Relaxed surfaces of MnCuO2 (C2/m)

Miller indices refer to the conventional cell with roughly a = 5.6 Å, b = 2.9 Å, c = 5.9 Å, beta = 104.0°. A slab's termination, or an adsorbate's site, needn't be the most stable one. Unless it was free, the lattice is the bulk crystal's, which may come from another functional.

A (100) slab with H2O added as an adsorbate (Cu6H2Mn6O13), relaxed in r2SCAN+U with the first 8 atoms held:
27
Lattice="5.7896 0 0 -0.0253 5.8689 0 0 0 20.7541" pbc="T T F"
O 1.425 4.647 5.972
O 4.32 4.647 5.971
Cu 1.433 2.923 6.514
Cu 4.326 2.922 6.512
Mn -0.025 5.773 6.453
Mn 2.87 5.773 6.454
O 1.444 1.135 6.86
O 4.34 1.135 6.861
O 2.853 5.364 8.627
O 5.749 5.356 8.626
Mn 1.427 0.674 9.128
Mn 4.33 0.675 9.123
Cu 2.867 3.612 9.127
Cu 5.762 3.601 9.123
O 2.877 1.859 9.624
O 5.775 1.851 9.624
O 1.428 0.18 11.371
O 4.304 0.186 11.356
Cu 1.433 4.254 11.715
Cu 4.277 4.262 11.695
Mn 2.871 1.424 11.775
Mn 5.757 1.388 11.87
O 1.433 2.542 12.323
O 4.309 2.552 12.286
H 0.345 5.406 13.943
O 0.037 0.436 14.073
H 0.761 0.919 14.486

A (100) slab with H2O added as an adsorbate (Cu6H2Mn6O13), relaxed in r2SCAN+U with the first 8 atoms held:
27
Lattice="5.7896 0 0 -0.0253 5.8689 0 0 0 20.7541" pbc="T T F"
O 1.425 4.647 5.972
O 4.32 4.647 5.971
Cu 1.433 2.923 6.514
Cu 4.326 2.922 6.512
Mn -0.025 5.773 6.453
Mn 2.87 5.773 6.454
O 1.444 1.135 6.86
O 4.34 1.135 6.861
O 2.858 5.361 8.628
O 5.752 5.355 8.628
Mn 1.433 0.671 9.128
Mn 4.336 0.672 9.126
Cu 2.87 3.61 9.132
Cu 5.766 3.601 9.13
O -0.007 1.849 9.627
O 2.885 1.854 9.62
O 1.435 0.176 11.373
O 4.314 0.182 11.363
Cu 1.428 4.253 11.715
Cu 4.301 4.261 11.705
Mn 2.88 1.414 11.783
Mn 5.767 1.38 11.873
O 1.444 2.54 12.312
O 4.321 2.548 12.281
O 0.051 0.488 14.128
H 0.387 5.462 14.109
H 0.755 1.034 14.494

A (100) slab with NH3 added as an adsorbate (Cu6H3Mn6NO12), relaxed in r2SCAN+U with the first 8 atoms held:
28
Lattice="5.7896 0 0 -0.0253 5.8689 0 0 0 20.7541" pbc="T T F"
O 1.425 4.647 5.972
O 4.32 4.647 5.971
Cu 1.433 2.923 6.514
Cu 4.326 2.922 6.512
Mn -0.025 5.773 6.453
Mn 2.87 5.773 6.454
O 1.444 1.135 6.86
O 4.34 1.135 6.861
O 2.86 5.374 8.632
O 5.757 5.362 8.631
Mn 1.425 0.682 9.132
Mn 4.332 0.683 9.125
Cu 2.864 3.622 9.133
Cu 5.763 3.608 9.132
O 2.87 1.867 9.625
O 5.765 1.856 9.627
O 1.435 0.19 11.368
O 4.304 0.193 11.369
Cu 1.44 4.265 11.707
Cu 4.274 4.266 11.707
Mn 2.865 1.437 11.765
Mn 5.76 1.381 11.908
O 1.429 2.555 12.316
O 4.296 2.555 12.315
N 5.769 0.463 14.092
H 5.76 5.317 14.063
H 0.796 0.781 14.597
H 4.948 0.754 14.609
